Relaxed structures from a DFT study of these cases:
- bulk tetragonal (P4mm) BaTiO3; stress-free
- bulk cubic perovskite SrRuO3; stress-free
- a shorted capacitor of tetragonal (P4mm) BaTiO3 (001) between SrO-ended SrRuO3(001) electrodes; 17 cation planes thick, ending in TiO2, cubic perovskite SrRuO3 strained to fit the film, abrupt single-domain model

They can include metastable forms, forms that only their symmetry keeps from distorting, and reference structures, such as a clean host or a free molecule. Many lattices were held, and may come from another functional. Learned potentials proposed many of the starting structures, and made any amorphous part.

A periodic stack of film and electrode (8 Ba, 1 Hf, 36 O, 3 Ru, 4 Sr and 8 Ti atoms), relaxed in r2SCAN+rVV10 with its third lattice vector free:
60
Lattice="3.9652 0 0 0 3.9652 0 0 0 48.0743" pbc="T T T"
Ba 0 0 0.019
O 1.983 0 1.983
O 0 1.983 1.983
Ti 1.983 1.983 2.074
Ba 0 0 4.032
O 1.983 1.983 3.957
O 1.983 0 6.004
O 0 1.983 6.004
Ti 1.983 1.983 6.097
O 1.983 1.983 7.978
Ba 0 0 8.052
O 1.983 0 10.028
O 0 1.983 10.028
Ti 1.983 1.983 10.121
O 1.983 1.983 12.002
Ba 0 0 12.076
O 1.983 0 14.053
O 0 1.983 14.053
Ti 1.983 1.983 14.147
O 1.983 1.983 16.028
Ba 0 0 16.101
O 1.983 0 18.077
O 0 1.983 18.077
Ti 1.983 1.983 18.171
Ba 0 0 20.125
O 1.983 1.983 20.052
O 1.983 0 22.102
O 0 1.983 22.102
Ti 1.983 1.983 22.195
O 1.983 1.983 24.077
Ba 0 0 24.151
O 1.983 0 26.132
O 0 1.983 26.132
Ti 1.983 1.983 26.222
O 1.983 1.983 28.098
Ba 0 0 28.188
O 1.983 0 30.233
O 0 1.983 30.233
Hf 1.983 1.983 30.367
O 1.983 1.983 32.377
Sr 0 0 32.533
O 1.983 0 34.329
O 0 1.983 34.329
Ru 1.983 1.983 34.389
O 1.983 1.983 36.345
Sr 0 0 36.387
O 1.983 0 38.276
O 0 1.983 38.276
Ru 1.983 1.983 38.293
O 1.983 1.983 40.222
Sr 0 0 40.26
O 1.983 0 42.166
O 0 1.983 42.166
Ru 1.983 1.983 42.204
O 1.983 1.983 44.129
Sr 0 0 44.196
O 1.983 0 46.014
O 0 1.983 46.014
Ti 1.983 1.983 46.117
O 1.983 1.983 48.015

A periodic stack of film and electrode (8 Ba, 1 Hf, 36 O, 3 Ru, 4 Sr and 8 Ti atoms), relaxed in r2SCAN+rVV10 with its third lattice vector free:
60
Lattice="3.9652 0 0 0 3.9652 0 0 0 48.0627" pbc="T T T"
Ba 0 0 0.038
O 1.983 0 1.973
O 0 1.983 1.973
Ti 1.983 1.983 2.065
Ba 0 0 4.04
O 1.983 1.983 3.954
O 1.983 0 6.005
O 0 1.983 6.005
Ti 1.983 1.983 6.102
O 1.983 1.983 7.979
Ba 0 0 8.06
O 1.983 0 10.034
O 0 1.983 10.034
Ti 1.983 1.983 10.133
O 1.983 1.983 12.009
Ba 0 0 12.088
O 1.983 0 14.064
O 0 1.983 14.064
Ti 1.983 1.983 14.163
O 1.983 1.983 16.039
Ba 0 0 16.117
O 1.983 0 18.092
O 0 1.983 18.092
Ti 1.983 1.983 18.192
Ba 0 0 20.147
O 1.983 1.983 20.068
O 1.983 0 22.122
O 0 1.983 22.122
Ti 1.983 1.983 22.222
O 1.983 1.983 24.098
Ba 0 0 24.178
O 1.983 0 26.154
O 0 1.983 26.154
Ti 1.983 1.983 26.252
O 1.983 1.983 28.129
Ba 0 0 28.216
O 1.983 0 30.199
O 0 1.983 30.199
Ti 1.983 1.983 30.262
O 1.983 1.983 32.096
Sr 0 0 32.186
O 1.983 0 34.041
O 0 1.983 34.041
Ru 1.983 1.983 34.092
O 1.983 1.983 36.038
Sr 0 0 36.062
O 1.983 0 37.968
O 0 1.983 37.968
Ru 1.983 1.983 37.984
Sr 0 0 39.939
O 1.983 1.983 39.907
O 1.983 0 41.855
O 0 1.983 41.855
Ru 1.983 1.983 41.884
O 1.983 1.983 43.812
Sr 0 0 43.868
O 1.983 0 45.774
O 0 1.983 45.774
Hf 1.983 1.983 45.962
O 1.983 1.983 48.024
